Relaxed structures from a DFT study of an O vacancy in amorphous In-Ga-Zn oxide (In:Ga:Zn = 5:1:6)

They can include metastable forms and reference structures, such as a clean host or a free molecule. Learned potentials proposed many of the starting structures, and made any amorphous part.

A periodic cell (Ga6In30O89Zn36, charge +2), relaxed in r2SCAN:
161
Lattice="12.7649 0 0 0 12.7649 0 0 0 12.7649" pbc="T T T"
O 3.49 0.84 0.034
Ga 5.114 0.01 0.144
Zn 3.246 6.705 0.114
Zn 6.985 7.933 0.185
O 3.082 4.438 0.265
Ga 1.919 12.662 0.313
O 8.543 6.843 0.468
Zn 10.277 7.756 0.454
O 5.613 2.888 0.638
Zn 5.871 4.835 0.601
O 5.236 6.714 0.592
O 9.218 12.376 0.571
Zn 3.651 2.674 0.736
Zn 9.011 2.441 0.881
O 0.029 4.816 0.938
O 9.627 4.334 0.99
O 11.011 2.026 1.175
Ga 11.36 3.835 1.531
O 9.975 9.503 1.51
O 2.159 6.673 1.718
In 0.133 7.041 1.845
O 0.499 9.266 1.826
O 3.898 9.511 1.825
Zn 1.934 4.583 1.868
O 5.41 0.124 1.999
O 6.7 8.697 2.014
O 11.727 12.307 2.015
O 2.062 12.138 2.064
Zn 6.229 2.019 2.223
O 10.832 6.697 2.236
O 8.094 1.608 2.307
In 8.86 5.799 2.342
O 6.753 5.487 2.414
Ga 5.744 7.111 2.355
In 5.608 10.626 2.354
Zn 8.649 12.514 2.498
O 2.977 2.517 2.631
Zn 8.516 9.21 2.841
In 11.745 10.439 2.792
In 3.514 0.484 2.994
In 2.341 10.178 2.999
In 11.52 1.218 3.231
O 11.642 3.384 3.313
O 7.575 10.982 3.253
Zn 2.802 6.777 3.567
O 4.763 6.948 3.825
O 8.875 4.204 3.91
O 2.081 4.943 3.859
O 8.672 7.475 3.854
O 4.096 11.233 3.943
O 6.289 2.818 3.986
O 0.21 7.259 4.045
O 9.635 0.59 4.171
Zn 8.376 2.214 4.235
Zn 6.892 4.661 4.196
In 10.834 7.44 4.238
O 0.65 10.564 4.221
O 10.714 9.562 4.324
O 2.648 8.565 4.467
O 0.256 1.046 4.647
In 2.797 3.1 4.729
Ga 10.534 3.986 4.674
O 3.754 1.137 4.946
Zn 0.577 5.339 5.134
O 11.306 5.546 5.133
Zn 0.812 8.768 5.096
Zn 7.334 11.073 5.227
In 4.513 8.348 5.37
Zn 0.514 12.083 5.412
In 5.709 1.79 5.703
O 6.531 9.036 5.797
O 10.6 2.673 5.936
O 7.089 5.712 5.851
In 8.086 7.599 5.925
In 4.091 11.959 5.948
O 6.166 12.472 5.945
O 1.194 3.467 6.002
Zn 9.844 12.668 5.957
Zn 12.508 2.132 6.137
O 7.644 2.514 6.345
O 4.407 3.392 6.309
O 10.146 7.854 6.354
O 8.88 10.91 6.359
O 11.605 11.909 6.447
Zn 5.254 5.165 6.471
O 4.077 6.654 6.498
In 10.864 9.894 6.455
O 2.027 11.912 6.682
O 0.305 9.136 6.947
O 4.146 9.927 6.861
Zn 11.135 6.236 7.006
Zn 7.871 4.415 7.233
O 0.331 5.762 7.156
O 9.653 5.172 7.591
O 4.132 0.628 7.738
In 2.176 9.986 7.746
Zn 10.515 3.344 7.788
In 6 9.411 7.901
O 9.496 0.148 8.049
Zn 0.457 7.447 8.026
In 1.085 3.946 8.093
In 8.074 1.614 8.191
O 12.238 2.569 8.159
O 6.096 4.516 8.207
Ga 2.282 0.193 8.305
O 8.04 8.962 8.343
Zn 11.476 12.306 8.401
In 4.266 2.817 8.476
In 3.713 6.587 8.509
O 10.72 10.393 8.617
In 8.64 10.998 8.596
O 2.96 4.642 8.67
O 2.218 8.044 8.664
O 2.132 1.968 8.825
O 5.436 7.747 8.943
Zn 5.452 12.722 8.922
O 6.263 1.706 9.131
O 9.068 3.144 9.068
O 11.569 7.056 9.144
O 6.362 11.108 9.094
O 2.774 11.351 9.235
O 0.416 12.62 9.212
Zn 9.991 5.763 9.427
In 6.375 5.571 9.94
In 11.278 8.932 9.955
Zn 8.175 8.258 10.145
In 0.272 1.785 10.197
O 8.292 6.346 10.163
O 0.773 3.856 10.446
Zn 1.225 11.307 10.428
O 0.485 9.405 10.464
O 4.407 3.078 10.553
O 4.416 6.05 10.561
Zn 1.843 8.009 10.596
Zn 9.968 2.862 10.761
O 8.451 11.342 10.796
O 11.097 1.342 10.896
In 2.862 4.469 10.905
Zn 4.963 7.999 10.858
O 10.588 4.809 11.067
Zn 6.525 10.812 11.117
In 6.305 2.553 11.292
O 1.683 6.261 11.341
O 9.742 8.725 11.322
O 6.669 8.824 11.314
O 6.257 0.426 11.575
In 12.547 5.447 11.607
Zn 8.26 0.29 11.745
O 6.948 4.583 11.706
O 3.342 8.418 11.748
O 8.409 2.195 11.807
Zn 8.815 5.303 11.99
O 11.588 11.04 12.033
O 0.679 0.833 12.173
O 1.919 10.967 12.261
In 9.603 10.525 12.437
O 12.152 7.541 12.585
In 0.228 9.613 12.587
In 11.448 0.324 12.746
O 5.353 10.942 12.739
Zn 3.606 9.997 12.755

A periodic cell (Ga6In30O89Zn36, charge +2), relaxed in HSE06:
161
Lattice="12.7649 0 0 0 12.7649 0 0 0 12.7649" pbc="T T T"
O 3.484 0.845 0.022
Ga 5.098 0.011 0.136
Zn 3.238 6.69 0.117
Zn 6.974 7.912 0.194
O 3.06 4.43 0.254
Ga 1.925 12.657 0.309
O 8.555 6.845 0.464
Zn 10.288 7.769 0.453
O 5.609 2.895 0.642
Zn 5.889 4.835 0.605
O 5.232 6.702 0.611
O 9.227 12.377 0.565
Zn 3.651 2.677 0.745
Zn 9.021 2.435 0.875
O 0.024 4.798 0.948
O 9.639 4.33 0.994
O 11.015 2.019 1.196
Ga 11.36 3.823 1.546
O 9.971 9.517 1.494
O 2.144 6.666 1.721
In 0.133 7.061 1.849
O 0.491 9.278 1.821
O 3.892 9.548 1.829
Zn 1.926 4.587 1.874
O 5.388 0.122 1.99
O 6.678 8.703 2.008
O 11.701 12.309 2.037
O 2.078 12.151 2.062
Zn 6.229 2.004 2.218
O 10.84 6.698 2.238
O 8.092 1.604 2.295
In 8.876 5.8 2.325
O 6.773 5.502 2.414
Ga 5.747 7.11 2.365
In 5.595 10.64 2.35
Zn 8.655 12.515 2.487
O 2.994 2.518 2.648
Zn 8.495 9.215 2.791
In 11.765 10.447 2.795
In 3.512 0.491 3.004
In 2.357 10.2 3.012
In 11.51 1.214 3.249
O 7.552 10.985 3.242
O 11.641 3.376 3.321
Zn 2.803 6.785 3.562
O 4.764 6.967 3.828
O 8.681 7.485 3.811
O 8.894 4.208 3.897
O 2.097 4.942 3.871
O 4.094 11.256 3.947
O 6.3 2.803 3.987
O 0.209 7.264 4.035
O 9.628 0.596 4.175
Zn 8.381 2.216 4.215
Zn 6.912 4.644 4.176
In 10.838 7.442 4.225
O 0.668 10.579 4.204
O 10.77 9.551 4.328
O 2.658 8.576 4.469
O 0.23 1.029 4.657
In 2.818 3.108 4.737
Ga 10.543 4 4.675
O 3.761 1.149 4.947
Zn 0.587 5.343 5.145
O 11.306 5.563 5.13
Zn 0.807 8.784 5.073
Zn 7.324 11.092 5.219
In 4.5 8.33 5.395
Zn 0.506 12.072 5.427
In 5.717 1.793 5.702
O 7.092 5.699 5.826
In 8.061 7.574 5.841
O 6.521 8.998 5.817
O 10.616 2.689 5.931
O 6.148 12.483 5.934
O 1.226 3.461 6.007
In 4.086 11.97 5.951
Zn 9.836 12.663 5.963
Zn 12.522 2.154 6.128
O 4.423 3.375 6.333
O 10.091 7.859 6.316
O 7.642 2.508 6.354
In 10.818 9.887 6.447
O 8.864 10.913 6.353
O 11.586 11.883 6.444
Zn 5.269 5.157 6.502
O 4.084 6.64 6.515
O 2.033 11.908 6.684
O 0.332 9.138 6.936
O 4.154 9.93 6.855
Zn 11.114 6.259 7.003
Zn 7.889 4.422 7.226
O 0.333 5.75 7.155
O 9.669 5.157 7.601
In 2.191 9.973 7.734
O 4.122 0.609 7.753
Zn 10.534 3.338 7.786
In 6.012 9.409 7.907
Zn 0.473 7.446 7.995
O 9.462 0.142 8.058
In 1.094 3.947 8.091
In 8.068 1.628 8.194
O 12.263 2.584 8.164
O 6.138 4.54 8.213
Ga 2.275 0.174 8.312
O 8.034 9.006 8.396
Zn 11.476 12.281 8.389
In 4.239 2.788 8.48
In 3.71 6.583 8.516
O 10.708 10.386 8.603
In 8.633 11.008 8.611
O 2.96 4.637 8.67
O 2.221 8.037 8.669
O 2.137 1.949 8.832
O 5.404 7.771 8.939
Zn 5.455 12.73 8.936
O 6.265 1.709 9.13
O 9.094 3.121 9.064
O 11.529 7.093 9.053
O 6.349 11.109 9.095
O 2.737 11.325 9.23
O 0.403 12.626 9.217
Zn 9.989 5.77 9.431
In 6.38 5.564 9.947
In 11.273 8.926 9.924
In 0.279 1.782 10.201
O 8.286 6.35 10.169
Zn 8.174 8.264 10.174
Zn 1.198 11.294 10.43
O 4.418 3.09 10.537
O 0.792 3.835 10.463
O 4.426 6.044 10.547
O 0.456 9.388 10.481
Zn 1.835 8.002 10.599
Zn 9.968 2.856 10.763
O 8.443 11.336 10.81
O 11.123 1.365 10.93
In 2.868 4.464 10.899
Zn 4.949 7.998 10.851
O 10.611 4.825 11.068
Zn 6.522 10.789 11.113
In 6.3 2.557 11.298
O 1.671 6.243 11.321
O 9.772 8.746 11.317
O 6.656 8.807 11.33
O 6.249 0.448 11.588
In 12.57 5.4 11.64
O 6.95 4.578 11.701
Zn 8.24 0.288 11.764
O 8.404 2.197 11.805
O 3.332 8.402 11.758
Zn 8.823 5.309 11.984
O 11.604 11.063 12.057
O 0.685 0.829 12.18
O 1.904 10.962 12.265
In 9.628 10.544 12.425
O 12.168 7.537 12.603
In 0.212 9.613 12.591
O 5.336 10.952 12.722
In 11.466 0.337 12.763
Zn 3.596 9.992 12.751

A periodic cell (Ga6In30O89Zn36, charge +2), relaxed in r2SCAN:
161
Lattice="12.7649 0 0 0 12.7649 0 0 0 12.7649" pbc="T T T"
O 3.462 0.647 0.076
O 5.45 11.033 0.085
Ga 5.289 0.173 0.187
O 3.375 4.332 0.204
Zn 7.045 8.029 0.218
O 5.641 2.124 0.384
Ga 1.824 12.619 0.401
O 8.542 6.847 0.491
Zn 10.294 7.724 0.513
O 9.19 12.392 0.557
O 5.279 6.944 0.664
Zn 3.445 7.701 0.826
Zn 9.008 2.413 0.881
O 0.027 4.816 0.886
O 9.619 4.305 0.968
O 11.001 2.013 1.19
Ga 11.378 3.831 1.516
O 10.024 9.497 1.533
O 3.781 9.51 1.676
O 2.253 6.562 1.782
Zn 2.339 4.492 1.935
In 0.185 6.911 1.873
O 0.545 9.207 1.855
O 11.804 12.292 2.006
O 5.383 0.05 2.127
O 6.765 8.746 2.054
Zn 6.225 2.131 2.185
O 2.126 12.143 2.168
O 8.074 1.635 2.335
O 10.844 6.632 2.264
In 8.88 5.755 2.353
Ga 5.942 7.074 2.429
In 5.623 10.606 2.355
O 6.827 5.486 2.525
Zn 8.616 12.532 2.507
O 2.875 2.72 2.717
In 3.505 0.762 2.792
In 11.784 10.415 2.798
Zn 8.577 9.248 2.904
In 2.364 10.161 3.053
In 11.551 1.212 3.227
O 11.655 3.385 3.306
O 7.627 10.999 3.269
Zn 2.846 6.735 3.731
O 4.778 7.137 3.762
O 6.19 2.879 3.925
O 8.908 4.172 3.939
O 8.684 7.49 3.885
O 2.124 4.983 4.021
O 0.184 7.231 4.055
O 4.341 10.685 4.145
O 9.669 0.584 4.155
Zn 8.416 2.208 4.247
O 0.661 10.569 4.245
Zn 6.941 4.648 4.256
In 10.829 7.412 4.255
O 10.743 9.549 4.331
O 2.573 8.531 4.489
O 0.258 1.065 4.678
Ga 10.571 3.969 4.69
In 2.737 3.082 4.822
O 3.752 1.03 4.852
Zn 0.763 8.75 5.114
Zn 0.577 5.364 5.2
O 11.313 5.528 5.197
In 4.537 8.613 5.23
Zn 7.327 11.048 5.233
Zn 0.538 12.098 5.424
In 5.68 1.787 5.614
O 6.573 9.085 5.85
O 7.11 5.715 5.896
O 6.202 12.513 5.909
Zn 9.857 12.623 5.926
O 10.584 2.661 5.965
In 8.091 7.62 5.955
In 4.152 11.928 5.95
O 1.149 3.45 6.085
Zn 12.477 2.108 6.194
O 7.617 2.533 6.26
O 4.382 3.365 6.309
Zn 5.229 5.189 6.422
O 4.177 6.781 6.396
O 10.159 7.85 6.372
O 8.9 10.878 6.35
In 10.89 9.882 6.466
O 11.62 11.909 6.457
O 2.064 11.911 6.679
O 0.291 9.128 6.976
O 4.151 9.93 6.955
Zn 11.128 6.242 7.057
Zn 7.86 4.407 7.246
O 0.346 5.779 7.229
O 9.637 5.171 7.643
O 4.172 0.561 7.811
Zn 10.482 3.347 7.816
In 2.163 10.001 7.757
In 5.979 9.342 7.948
O 9.462 0.129 8.025
In 8.028 1.574 8.071
Zn 0.44 7.461 8.12
O 12.199 2.574 8.217
In 1.065 3.95 8.155
O 6.032 4.512 8.181
Ga 2.317 0.181 8.314
In 3.665 6.636 8.355
O 8.027 8.888 8.369
Zn 11.444 12.316 8.405
In 4.237 2.796 8.486
O 10.704 10.4 8.621
In 8.611 10.96 8.561
O 2.994 4.693 8.679
O 2.223 8.08 8.694
O 2.141 1.977 8.779
O 8.977 3.092 9.038
O 5.397 7.648 9.007
O 6.394 11.091 9.045
O 6.237 1.801 9.068
O 11.508 7.08 9.156
O 0.387 12.639 9.22
Zn 5.449 12.745 9.157
O 2.718 11.345 9.285
Zn 9.957 5.793 9.463
In 6.377 5.626 9.847
In 11.254 8.96 9.976
In 0.242 1.77 10.217
O 8.265 6.34 10.244
Zn 8.179 8.27 10.202
Zn 1.143 11.311 10.445
O 0.777 3.808 10.472
O 0.463 9.4 10.489
Zn 9.945 2.847 10.714
O 4.287 2.997 10.652
Zn 1.892 8.066 10.655
O 4.509 5.999 10.78
O 8.504 11.293 10.78
O 11.062 1.317 10.902
In 2.787 4.646 10.878
Zn 4.936 7.957 10.944
In 6.39 2.514 11.142
O 10.523 4.775 11.059
O 1.498 6.282 11.05
Zn 6.539 10.847 11.118
O 6.193 0.237 11.274
O 6.642 8.856 11.322
O 9.746 8.706 11.367
Zn 8.297 0.255 11.634
In 12.468 5.447 11.592
O 6.786 4.55 11.695
O 8.405 2.15 11.791
O 3.353 8.588 11.787
Zn 8.706 5.274 12.043
O 11.588 11.024 12.049
O 0.659 0.865 12.237
O 1.833 10.977 12.291
In 9.604 10.514 12.473
Zn 3.727 2.507 12.608
Zn 5.166 5.183 12.645
O 12.16 7.509 12.643
In 0.199 9.561 12.624
Zn 3.654 10.316 12.616
In 11.42 0.314 12.758

A periodic cell (Ga6In30O89Zn36, charge +2), relaxed in HSE06:
161
Lattice="12.7649 0 0 0 12.7649 0 0 0 12.7649" pbc="T T T"
In 11.438 0.329 0.016
O 5.435 11.037 0.092
Ga 5.263 0.171 0.174
O 3.361 4.319 0.191
Zn 7.025 8.006 0.225
O 5.625 2.118 0.376
Ga 1.841 12.617 0.378
O 8.548 6.853 0.489
Zn 10.302 7.737 0.515
O 9.207 12.386 0.55
O 5.27 6.923 0.684
Zn 3.443 7.697 0.832
Zn 9.014 2.41 0.875
O 0.01 4.813 0.892
O 9.62 4.304 0.972
O 11.001 2.013 1.21
Ga 11.371 3.827 1.529
O 10.021 9.513 1.522
O 3.773 9.513 1.681
O 2.242 6.558 1.787
O 0.537 9.22 1.849
Zn 2.364 4.49 1.949
In 0.182 6.915 1.871
O 6.735 8.752 2.048
O 11.767 12.3 2.038
O 5.333 0.06 2.116
O 2.153 12.153 2.143
Zn 6.217 2.074 2.186
O 8.071 1.616 2.311
In 8.886 5.76 2.338
O 10.842 6.632 2.265
In 5.605 10.616 2.348
Ga 5.933 7.079 2.441
O 6.843 5.512 2.539
Zn 8.634 12.524 2.497
In 3.482 0.762 2.837
O 2.911 2.726 2.754
Zn 8.548 9.252 2.848
In 11.804 10.425 2.797
In 2.38 10.172 3.055
In 11.536 1.216 3.249
O 11.651 3.382 3.313
O 7.606 11.001 3.256
Zn 2.835 6.752 3.733
O 4.771 7.158 3.768
O 8.696 7.511 3.847
O 6.228 2.84 3.935
O 8.922 4.171 3.925
O 2.146 4.988 4.039
O 0.188 7.229 4.04
O 4.341 10.695 4.143
O 9.658 0.595 4.164
Zn 8.407 2.208 4.217
Zn 6.957 4.625 4.238
In 10.834 7.415 4.241
O 0.69 10.596 4.22
O 10.83 9.532 4.346
O 2.574 8.549 4.496
O 0.234 1.052 4.685
Ga 10.575 3.982 4.692
In 2.774 3.108 4.844
O 3.759 1.036 4.874
Zn 0.746 8.775 5.08
Zn 0.585 5.369 5.21
O 11.31 5.545 5.192
In 4.527 8.611 5.243
Zn 7.318 11.05 5.227
Zn 0.531 12.092 5.437
In 5.694 1.782 5.629
O 7.115 5.709 5.87
In 8.071 7.604 5.878
O 6.565 9.059 5.866
O 6.184 12.511 5.9
Zn 9.85 12.618 5.934
O 10.607 2.68 5.963
In 4.153 11.93 5.957
O 1.187 3.445 6.096
Zn 12.497 2.132 6.186
O 7.614 2.526 6.287
O 4.406 3.355 6.328
O 10.11 7.855 6.338
O 8.892 10.877 6.344
O 4.183 6.778 6.404
Zn 5.249 5.195 6.451
In 10.859 9.875 6.464
O 11.607 11.888 6.458
O 2.075 11.911 6.681
Zn 11.103 6.259 7.049
O 0.305 9.133 6.959
O 4.159 9.93 6.953
Zn 7.872 4.414 7.236
O 0.346 5.765 7.227
O 9.646 5.158 7.651
In 2.17 9.993 7.739
O 4.174 0.553 7.833
Zn 10.502 3.344 7.814
O 9.43 0.119 8.036
In 5.988 9.337 7.958
In 8.033 1.591 8.093
Zn 0.446 7.46 8.085
O 12.225 2.591 8.226
In 1.077 3.951 8.158
O 6.068 4.536 8.188
Ga 2.319 0.17 8.321
In 3.655 6.644 8.347
O 8.017 8.924 8.416
Zn 11.446 12.293 8.399
In 4.226 2.776 8.494
O 10.694 10.391 8.612
In 8.604 10.962 8.569
O 3.001 4.701 8.677
O 2.22 8.078 8.689
O 2.152 1.966 8.78
O 9.013 3.076 9.043
O 5.373 7.656 9.005
O 6.384 11.088 9.047
O 6.245 1.806 9.083
O 11.475 7.108 9.078
O 0.379 12.648 9.229
Zn 5.46 12.749 9.172
O 2.683 11.322 9.272
Zn 9.95 5.796 9.467
In 6.373 5.626 9.858
In 11.247 8.947 9.947
In 0.244 1.769 10.223
O 8.253 6.345 10.248
Zn 8.175 8.277 10.232
Zn 1.12 11.294 10.442
O 0.8 3.79 10.485
O 0.431 9.385 10.504
O 4.298 3.016 10.636
Zn 1.874 8.055 10.65
Zn 9.951 2.846 10.727
O 4.514 5.997 10.784
O 8.504 11.283 10.79
O 11.086 1.339 10.938
In 2.791 4.654 10.869
Zn 4.92 7.959 10.938
O 1.476 6.264 11.022
O 10.543 4.792 11.062
Zn 6.543 10.839 11.123
In 6.39 2.511 11.153
O 6.203 0.232 11.285
O 6.624 8.848 11.338
O 9.774 8.722 11.363
In 12.485 5.41 11.616
Zn 8.286 0.248 11.655
O 6.781 4.543 11.686
O 8.399 2.149 11.787
O 3.334 8.573 11.791
Zn 8.705 5.282 12.04
O 11.611 11.05 12.079
O 0.662 0.873 12.253
O 1.82 10.97 12.288
In 9.637 10.53 12.458
Zn 3.723 2.498 12.572
Zn 5.157 5.173 12.639
In 0.186 9.562 12.627
Zn 3.64 10.303 12.617
O 3.457 0.631 12.744
O 12.176 7.508 12.66

A periodic cell (Ga6In30O89Zn36, charge +2), relaxed in r2SCAN:
161
Lattice="12.7649 0 0 0 12.7649 0 0 0 12.7649" pbc="T T T"
In 11.296 0.29 0.057
O 3.156 4.392 0.186
Zn 7.013 7.989 0.309
Ga 1.856 12.727 0.293
O 8.587 6.854 0.536
Zn 10.341 7.722 0.5
O 9.23 12.41 0.574
Zn 3.59 2.645 0.774
O 5.557 2.95 0.802
Zn 5.801 4.943 0.779
Zn 3.551 7.725 0.813
O 0.101 4.809 0.876
O 5.353 6.91 0.943
Zn 9.094 2.466 0.984
O 9.716 4.345 0.994
O 7.529 9.709 1.058
O 11.078 2.044 1.229
O 10.377 9.516 1.472
O 3.93 9.632 1.481
Ga 11.45 3.856 1.573
Zn 2.014 4.715 1.719
O 5.46 12.748 1.68
O 2.263 6.735 1.787
O 0.631 9.272 1.823
In 0.207 7.053 1.868
O 2.132 12.171 2.007
O 11.829 12.322 2.035
Zn 6.261 1.837 2.199
O 8.136 1.573 2.333
O 10.936 6.63 2.268
In 5.841 10.485 2.26
In 8.928 5.782 2.372
O 6.816 5.415 2.519
Zn 8.729 12.498 2.538
O 3.09 2.391 2.658
Ga 5.725 6.903 2.803
Zn 8.732 9.369 2.753
In 2.44 10.173 2.875
In 11.903 10.467 2.856
In 3.666 0.415 2.951
In 11.667 1.216 3.284
O 11.752 3.388 3.353
O 5.901 8.632 3.353
O 7.714 11.028 3.357
O 1.96 4.826 3.739
Zn 2.712 6.649 3.734
O 8.737 7.558 3.656
O 4.179 11.221 3.762
O 6.276 2.638 3.95
O 8.961 4.115 3.863
O 0.312 7.254 4.053
O 9.77 0.588 4.165
Zn 6.977 4.406 4.194
O 4.639 6.352 4.197
In 10.922 7.476 4.239
O 0.831 10.604 4.231
Zn 8.427 2.113 4.27
O 10.719 9.598 4.278
O 2.784 8.542 4.362
O 0.405 1.021 4.719
In 2.76 3.053 4.684
Ga 10.585 3.947 4.698
O 3.743 1.076 5.022
Zn 0.529 5.293 5.14
O 11.292 5.551 5.129
Zn 0.976 8.806 5.126
In 4.729 8.46 5.159
Zn 7.38 11.044 5.279
Zn 0.645 12.039 5.534
O 7.192 5.657 5.7
In 8.066 7.567 5.673
In 5.699 1.796 5.757
In 4.118 11.872 5.772
O 6.137 12.463 5.835
O 6.722 9.126 5.895
O 10.687 2.633 5.965
O 1.208 3.515 6.017
Zn 9.897 12.693 5.966
O 4.417 3.583 6.098
Zn 5.215 5.4 6.084
Zn 12.58 2.135 6.169
O 7.717 2.522 6.237
O 10.041 7.803 6.274
In 10.842 9.876 6.436
O 8.951 10.946 6.402
O 11.672 11.945 6.453
O 12.721 8.973 6.709
O 4.289 10.008 6.665
O 4.802 7.132 6.843
O 2.177 11.894 6.884
Zn 11.075 6.23 7.003
Zn 7.899 4.432 7.158
O 0.316 5.772 7.193
O 9.716 5.008 7.635
Zn 10.432 3.158 7.85
Zn 0.344 7.549 7.934
In 6.083 9.413 7.889
O 9.45 0.239 8.029
O 5.698 1.461 8.14
In 7.812 1.511 8.075
In 1.134 3.997 8.122
O 6.163 4.566 8.093
O 12.269 2.552 8.237
In 4.403 3.216 8.301
In 2.954 10.136 8.292
Zn 11.463 12.364 8.345
Ga 2.171 0.314 8.364
O 2.531 2.084 8.386
In 3.657 6.892 8.494
O 2.998 4.87 8.619
O 2.039 8.247 8.593
O 8.024 8.981 8.557
O 10.722 10.497 8.649
In 8.644 11.048 8.61
O 6.465 11.277 8.92
O 8.835 2.975 9.066
O 11.436 7.11 9.082
O 4.526 8.922 9.16
O 0.464 12.753 9.232
O 3.389 11.982 9.269
Zn 9.997 5.75 9.414
Zn 5.219 12.718 9.36
In 11.164 8.964 9.939
In 6.371 5.315 9.997
O 8.274 6.195 10.171
In 0.05 1.886 10.304
O 4.571 6.319 10.335
Zn 8.202 8.11 10.254
O 4.795 3.523 10.402
O 0.919 3.756 10.427
O 0.347 9.472 10.498
Zn 1.685 8.076 10.602
Zn 9.795 2.846 10.741
Zn 0.42 11.533 10.73
O 10.925 1.312 10.927
In 2.995 4.727 10.893
O 1.523 6.239 10.877
Zn 6.546 10.576 10.864
O 8.386 11.336 10.852
O 10.602 4.729 11.03
Zn 4.827 8.159 10.954
O 6.089 0.663 11.21
O 6.62 8.639 11.277
O 9.731 8.695 11.404
In 6.31 2.711 11.622
In 12.559 5.397 11.556
Zn 8.233 0.287 11.686
O 3.141 8.459 11.815
O 8.35 2.177 11.943
O 6.947 4.713 11.943
O 11.507 11.092 11.918
Zn 8.864 5.348 12.043
O 5.085 11.063 12.013
O 0.53 0.775 12.121
O 1.681 11.061 12.211
Zn 3.42 10.268 12.421
Ga 5.021 0.003 12.605
O 3.414 0.907 12.642
O 12.218 7.483 12.611
In 0.037 9.595 12.644
In 9.323 10.432 12.603

A periodic cell (Ga6In30O89Zn36, charge +2), relaxed in HSE06:
161
Lattice="12.7649 0 0 0 12.7649 0 0 0 12.7649" pbc="T T T"
In 11.304 0.295 0.066
O 3.077 4.359 0.161
Zn 7.018 8.002 0.311
Ga 1.863 12.719 0.289
O 8.596 6.859 0.533
Zn 10.348 7.741 0.504
O 9.236 12.415 0.569
Zn 3.593 2.654 0.784
O 5.558 2.975 0.807
Zn 5.869 4.958 0.796
Zn 3.554 7.72 0.815
O 0.074 4.807 0.873
Zn 9.095 2.462 0.974
O 9.713 4.346 1.005
O 5.361 6.914 0.958
O 7.509 9.728 1.058
O 11.076 2.039 1.23
O 10.358 9.534 1.476
O 3.93 9.634 1.493
Ga 11.439 3.846 1.575
Zn 1.984 4.727 1.714
O 5.444 12.751 1.689
O 2.245 6.739 1.78
O 0.62 9.291 1.819
In 0.201 7.081 1.87
O 2.134 12.172 2.003
O 11.799 12.325 2.053
Zn 6.253 1.845 2.203
O 8.128 1.576 2.321
O 10.936 6.648 2.274
In 5.831 10.483 2.28
In 8.945 5.795 2.365
O 6.841 5.442 2.528
Zn 8.719 12.504 2.536
O 3.115 2.389 2.675
Zn 8.714 9.372 2.735
Ga 5.73 6.917 2.81
In 2.441 10.18 2.876
In 11.905 10.474 2.856
In 3.653 0.414 2.952
In 11.644 1.214 3.292
O 11.738 3.377 3.347
O 5.891 8.64 3.373
O 7.701 11.031 3.36
O 8.738 7.563 3.647
O 1.97 4.825 3.746
Zn 2.714 6.655 3.721
O 4.168 11.232 3.759
O 8.971 4.132 3.865
O 6.293 2.64 3.961
O 0.308 7.259 4.035
O 9.754 0.597 4.174
Zn 6.994 4.415 4.191
O 4.638 6.351 4.178
In 10.927 7.479 4.237
O 0.836 10.61 4.216
Zn 8.424 2.124 4.259
O 10.755 9.589 4.281
O 2.787 8.552 4.354
O 0.368 1.005 4.716
In 2.789 3.065 4.684
Ga 10.593 3.961 4.693
O 3.754 1.076 5.016
O 11.306 5.559 5.124
Zn 0.961 8.812 5.103
Zn 0.543 5.289 5.15
In 4.714 8.448 5.171
Zn 7.372 11.039 5.286
Zn 0.64 12.032 5.531
In 8.063 7.559 5.645
O 7.18 5.664 5.706
In 5.705 1.792 5.754
In 4.113 11.875 5.761
O 6.122 12.464 5.835
O 6.712 9.087 5.915
O 10.702 2.656 5.957
O 1.24 3.503 6.018
Zn 9.893 12.662 5.963
O 4.431 3.565 6.106
Zn 5.203 5.393 6.079
Zn 12.59 2.152 6.153
O 7.709 2.523 6.243
O 10.022 7.798 6.248
In 10.835 9.856 6.434
O 8.948 10.924 6.406
O 11.663 11.915 6.448
O 12.703 8.95 6.693
O 4.305 10.019 6.658
O 4.701 7.097 6.808
O 2.189 11.896 6.873
Zn 11.071 6.236 6.998
Zn 7.896 4.439 7.163
O 0.329 5.761 7.196
O 9.719 5.012 7.637
Zn 10.45 3.168 7.838
Zn 0.359 7.546 7.927
In 6.105 9.441 7.891
O 9.424 0.22 8.03
In 7.825 1.522 8.067
In 1.145 3.986 8.116
O 6.164 4.563 8.111
O 5.723 1.466 8.155
O 12.29 2.559 8.238
In 4.414 3.208 8.311
In 2.993 10.121 8.285
Zn 11.478 12.328 8.333
Ga 2.181 0.299 8.36
O 2.557 2.063 8.396
In 3.643 6.875 8.496
O 2.997 4.851 8.629
O 2.053 8.257 8.605
O 8.024 9.005 8.58
In 8.652 11.047 8.623
O 10.719 10.486 8.652
O 6.475 11.28 8.928
O 11.415 7.133 9.042
O 8.861 2.96 9.052
O 4.552 8.898 9.125
O 3.399 11.96 9.247
O 0.472 12.747 9.231
Zn 9.993 5.757 9.416
Zn 5.228 12.719 9.359
In 11.17 8.959 9.934
In 6.364 5.314 10.001
O 8.261 6.2 10.165
In 0.056 1.878 10.297
O 4.566 6.307 10.319
Zn 8.201 8.115 10.267
O 4.799 3.522 10.408
O 0.915 3.739 10.428
O 0.333 9.466 10.516
Zn 1.679 8.067 10.616
Zn 9.796 2.84 10.738
Zn 0.421 11.543 10.75
O 10.949 1.331 10.948
In 2.98 4.712 10.885
O 1.503 6.222 10.859
Zn 4.827 8.148 10.926
Zn 6.55 10.574 10.879
O 8.385 11.337 10.864
O 10.612 4.745 11.033
O 6.092 0.675 11.243
O 6.613 8.637 11.281
O 9.746 8.716 11.4
In 6.299 2.717 11.635
In 12.571 5.364 11.568
Zn 8.214 0.29 11.708
O 3.153 8.446 11.812
O 8.339 2.189 11.934
O 6.951 4.71 11.931
O 11.512 11.101 11.944
Zn 8.867 5.358 12.036
O 5.064 11.079 11.99
O 0.534 0.75 12.11
O 1.686 11.051 12.218
Zn 3.423 10.252 12.428
Ga 5.012 0.002 12.616
O 12.229 7.499 12.627
In 0.032 9.602 12.647
In 9.336 10.447 12.6
O 3.413 0.907 12.656
